Relaxed point defects in InBO3 (R-3c)

Each is one defect in a periodic cell, named by the atoms that it adds and removes. Nearby atoms may have rearranged, and its site needn't be the most stable one. Unless it was free, the lattice is the bulk crystal's, which may come from another functional.

Cr in place of one In atom (B16CrIn15O48, charge -1, atomic moments summing to 3.5 μB), loosely relaxed in r2SCAN:
80
Lattice="-4.8409 -8.3846 0 -9.6817 0 0 -4.8409 -2.7949 -10.3409" pbc="T T T"
O -13.436 -9.812 -9.053
B -12.051 -9.803 -9.085
O -16.232 -8.591 -9.06
O -11.396 -8.589 -9.062
O -13.826 -6.801 -9.059
O -11.045 -5.589 -9.051
O -6.208 -5.607 -9.051
O -8.982 -4.396 -9.051
O -6.504 -2.595 -9.115
B -16.939 -9.785 -9.032
O -8.616 -9.798 -9.003
O -8.978 -6.778 -9.044
B -14.505 -5.588 -9.038
B -9.67 -5.589 -9.046
O -13.834 -4.408 -9.005
O -11.38 -2.586 -9.027
In -14.503 -8.4 -7.775
In -9.663 -8.403 -7.782
In -12.11 -4.188 -7.775
In -7.222 -4.18 -7.802
O -15.198 -9.992 -6.466
O -10.368 -9.989 -6.463
O -12.782 -8.187 -6.469
O -7.944 -8.17 -6.452
O -15.553 -6.989 -6.478
B -12.088 -6.995 -6.464
O -10.711 -7.002 -6.47
B -7.251 -6.979 -6.469
O -12.771 -5.799 -6.451
O -7.937 -5.783 -6.474
O -10.368 -3.993 -6.47
O -5.53 -3.986 -6.454
B -9.672 -2.805 -6.474
O -8.294 -2.808 -6.478
B -4.837 -2.797 -6.458
O -13.143 -2.804 -6.443
In -16.94 -9.781 -5.17
In -12.103 -9.782 -5.174
In -14.519 -5.597 -5.175
In -9.679 -5.595 -5.175
B -14.521 -8.388 -3.889
O -11.064 -8.377 -3.869
B -9.686 -8.379 -3.873
O -6.215 -8.381 -3.905
O -13.828 -7.199 -3.892
O -8.992 -7.19 -3.877
O -11.423 -5.402 -3.873
O -6.586 -5.384 -3.896
B -12.11 -4.207 -3.878
O -8.648 -4.183 -3.877
B -7.27 -4.19 -3.883
O -3.807 -4.196 -3.87
O -11.416 -3.016 -3.896
O -6.576 -2.998 -3.879
O -8.989 -1.196 -3.884
O -4.162 -1.193 -3.882
In -7.248 -7.004 -2.574
In -9.698 -2.777 -2.567
In -4.851 -2.779 -2.568
In -12.137 -7.008 -2.542
O -7.979 -8.599 -1.318
O -10.376 -6.789 -1.295
O -5.529 -6.775 -1.344
O -13.151 -5.578 -1.297
B -9.689 -5.596 -1.301
O -8.313 -5.594 -1.296
B -4.855 -5.597 -1.31
O -10.379 -4.406 -1.304
O -5.535 -4.385 -1.289
O -7.963 -2.597 -1.285
O -3.125 -2.595 -1.285
O -10.744 -1.388 -1.343
B -7.308 -1.382 -1.262
O -5.924 -1.375 -1.294
B -2.421 -1.4 -1.316
O -12.857 -8.591 -1.232
In -12.1 -4.196 -0.005
In -7.259 -4.195 0
Cr -9.681 -0.001 -0.005
In -4.839 -0.003 -0.007

Cr in place of one In atom (B16CrIn15O48, atomic moments summing to 2.7 μB), loosely relaxed in r2SCAN:
80
Lattice="-4.8409 -8.3846 0 -9.6817 0 0 -4.8409 -2.7949 -10.3409" pbc="T T T"
In -14.526 -11.17 -10.335
Cr -9.686 -11.169 -10.337
In -12.104 -6.978 -10.335
In -7.264 -6.978 -10.334
O -8.679 -9.848 -9.151
O -13.884 -4.316 -9.15
B -16.978 -9.814 -9.093
B -12.053 -9.78 -9.092
O -9 -6.776 -9.055
O -11.062 -5.574 -9.055
B -14.545 -5.531 -9.092
O -8.99 -4.39 -9.056
O -6.492 -2.577 -9.149
O -13.437 -9.8 -9.044
O -16.305 -8.605 -9.046
O -11.41 -8.565 -9.048
O -13.836 -6.72 -9.047
B -9.684 -5.579 -9.045
O -6.237 -5.581 -9.045
O -11.407 -2.595 -9.047
In -14.527 -8.376 -7.773
In -9.673 -8.396 -7.784
In -12.128 -4.183 -7.783
In -7.251 -4.163 -7.782
O -15.205 -9.975 -6.458
O -10.385 -9.984 -6.484
O -12.801 -8.165 -6.457
O -7.959 -8.174 -6.47
O -15.571 -6.989 -6.459
B -12.101 -6.977 -6.469
O -10.725 -6.985 -6.472
B -7.268 -6.977 -6.469
O -12.794 -5.78 -6.471
O -7.95 -5.78 -6.47
O -10.38 -3.979 -6.467
O -5.521 -3.985 -6.482
O -13.149 -2.773 -6.486
B -9.685 -2.792 -6.468
O -8.303 -2.791 -6.471
B -4.844 -2.786 -6.48
In -12.105 -9.773 -5.167
In -7.264 -9.772 -5.168
In -9.685 -5.582 -5.167
In -4.844 -5.581 -5.169
B -14.526 -8.374 -3.855
O -11.066 -8.371 -3.863
B -9.684 -8.37 -3.866
O -13.849 -7.175 -3.852
O -8.988 -7.183 -3.866
O -11.42 -5.382 -3.864
O -6.576 -5.381 -3.863
B -12.102 -4.185 -3.866
O -8.645 -4.176 -3.862
B -7.269 -4.183 -3.865
O -3.799 -4.172 -3.875
O -11.411 -2.988 -3.865
O -6.567 -2.996 -3.877
O -4.163 -1.187 -3.876
O -6.221 -8.388 -3.848
O -8.984 -1.176 -3.85
In -12.118 -6.999 -2.554
In -7.24 -6.979 -2.553
In -9.697 -2.763 -2.552
In -4.844 -2.784 -2.562
O -7.963 -8.567 -1.287
O -10.379 -6.771 -1.278
O -13.132 -5.579 -1.29
B -9.685 -5.581 -1.29
O -8.307 -5.586 -1.28
O -10.369 -4.384 -1.279
O -5.532 -4.44 -1.289
O -7.96 -2.595 -1.286
O -3.064 -2.556 -1.288
O -5.932 -1.36 -1.29
O -12.879 -8.584 -1.185
O -5.486 -6.844 -1.185
B -4.824 -5.629 -1.242
B -7.315 -1.381 -1.242
O -10.689 -1.313 -1.184
B -2.39 -1.347 -1.241

Cr in place of one In atom (B16CrIn15O48, charge +2, atomic moments summing to 0.9 μB), loosely relaxed in r2SCAN:
80
Lattice="-4.8409 -8.3846 0 -9.6817 0 0 -4.8409 -2.7949 -10.3409" pbc="T T T"
O -8.71 -9.925 -9.235
O -13.947 -4.242 -9.24
O -6.455 -2.589 -9.22
B -16.979 -9.851 -9.13
B -12.035 -9.779 -9.118
O -16.345 -8.636 -9.056
O -11.38 -8.577 -9.076
O -9.009 -6.789 -9.074
O -11.07 -5.575 -9.063
B -9.689 -5.585 -9.056
O -6.25 -5.551 -9.077
B -14.571 -5.519 -9.132
O -8.991 -4.395 -9.07
O -11.424 -2.626 -9.055
O -13.411 -9.815 -9.047
O -13.833 -6.668 -9.045
In -14.527 -8.381 -7.758
In -7.281 -4.173 -7.754
In -9.687 -8.368 -7.745
In -12.091 -4.201 -7.736
O -15.209 -9.976 -6.464
O -10.398 -9.994 -6.526
O -12.806 -8.166 -6.464
O -7.961 -8.185 -6.483
O -15.574 -6.992 -6.476
B -12.111 -6.978 -6.469
O -10.737 -6.973 -6.473
B -7.271 -6.986 -6.479
O -12.805 -5.779 -6.474
O -7.958 -5.793 -6.479
O -10.365 -3.98 -6.462
O -5.506 -4 -6.536
O -13.148 -2.761 -6.537
B -9.681 -2.786 -6.466
O -8.299 -2.784 -6.475
B -4.845 -2.79 -6.522
In -12.107 -9.778 -5.174
In -7.266 -9.775 -5.172
In -9.685 -5.587 -5.175
In -4.846 -5.587 -5.173
O -11.073 -8.386 -3.869
B -9.692 -8.385 -3.877
O -9.008 -7.19 -3.881
O -11.413 -5.378 -3.866
O -6.568 -5.392 -3.869
B -12.101 -4.185 -3.865
O -8.636 -4.197 -3.871
B -7.261 -4.193 -3.874
O -3.798 -4.179 -3.869
O -11.412 -2.986 -3.863
O -6.567 -3.003 -3.879
O -4.165 -1.195 -3.879
B -14.527 -8.38 -3.823
O -6.224 -8.411 -3.806
O -13.865 -7.171 -3.808
O -8.972 -1.176 -3.818
In -12.093 -6.997 -2.589
In -7.278 -6.972 -2.611
In -9.686 -2.8 -2.597
In -4.845 -2.791 -2.582
O -7.947 -8.544 -1.289
O -10.382 -6.776 -1.274
O -13.121 -5.62 -1.267
B -9.683 -5.586 -1.288
O -8.302 -5.595 -1.282
O -5.539 -4.504 -1.299
O -10.363 -4.382 -1.271
O -7.994 -2.592 -1.268
O -3.027 -2.533 -1.288
O -5.962 -1.355 -1.297
B -4.801 -5.652 -1.211
B -7.338 -1.391 -1.226
B -2.392 -1.319 -1.214
O -12.919 -8.581 -1.122
O -5.426 -6.929 -1.104
O -10.661 -1.244 -1.108
In -9.685 -8.381 -0.002
Cr -4.846 -8.38 0
In -7.264 -4.187 -0.002
In -2.426 -4.187 -0.003
